Relaxed point defects in MnAlPd2 (Fm-3m)

Each is one defect in a periodic cell, named by the atoms that it adds and removes. Nearby atoms may have rearranged, and its site needn't be the most stable one. Unless it was free, the lattice is the bulk crystal's, which may come from another functional.

One Mn vacancy (Al16Mn15Pd32, net moment 67.1 μB), relaxed in r2SCAN:
63
Lattice="-6.1507 6.1507 -6.1507 6.1507 6.1507 -6.1507 6.1507 -6.1507 -6.1507" pbc="T T T"
Pd 4.608 4.608 -13.842
Mn 3.059 3.059 -12.301
Al 6.151 3.075 -12.301
Al 3.075 6.151 -12.301
Pd 1.488 1.488 -10.813
Pd 4.61 1.543 -10.758
Pd 7.691 1.543 -10.758
Pd 1.543 4.61 -10.758
Pd 4.608 4.608 -10.761
Pd 1.543 7.691 -10.758
Al 0 0 -9.218
Mn 3.059 0 -9.242
Al 6.151 0 -9.226
Mn 9.242 0 -9.242
Mn 0 3.059 -9.242
Al 3.075 3.075 -9.226
Mn 6.151 3.091 -9.21
Al 0 6.151 -9.226
Mn 3.091 6.151 -9.21
Mn 0 9.242 -9.242
Pd 1.543 -1.543 -7.691
Pd 4.608 -1.541 -7.694
Pd 7.694 -1.541 -7.694
Pd -1.543 1.543 -7.691
Pd 1.543 1.543 -7.691
Pd 4.608 1.541 -7.694
Pd 7.694 1.541 -7.694
Pd -1.541 4.608 -7.694
Pd 1.541 4.608 -7.694
Pd -1.541 7.694 -7.694
Pd 1.541 7.694 -7.694
Pd 4.663 4.663 -7.639
Mn 3.091 -3.091 -6.151
Al 6.151 -3.067 -6.151
Mn 0 0 -6.151
Al 3.075 0 -6.151
Mn 6.151 0 -6.151
Mn -3.091 3.091 -6.151
Al 0 3.075 -6.151
Mn 3.091 3.091 -6.151
Al 6.151 3.067 -6.151
Al -3.067 6.151 -6.151
Mn 0 6.151 -6.151
Al 3.067 6.151 -6.151
Pd 4.663 -4.663 -4.663
Pd -4.663 4.663 -4.663
Pd 4.663 4.663 -4.663
Pd 1.543 -1.543 -4.61
Pd 4.608 -1.541 -4.608
Pd -1.543 1.543 -4.61
Pd 1.543 1.543 -4.61
Pd 4.608 1.541 -4.608
Pd -1.541 4.608 -4.608
Pd 1.541 4.608 -4.608
Al 3.075 -3.075 -3.075
Al 0 0 -3.084
Mn 3.059 0 -3.059
Al -3.075 3.075 -3.075
Mn 0 3.059 -3.059
Al 3.075 3.075 -3.075
Pd 1.488 -1.488 -1.488
Pd -1.488 1.488 -1.488
Pd 1.488 1.488 -1.488
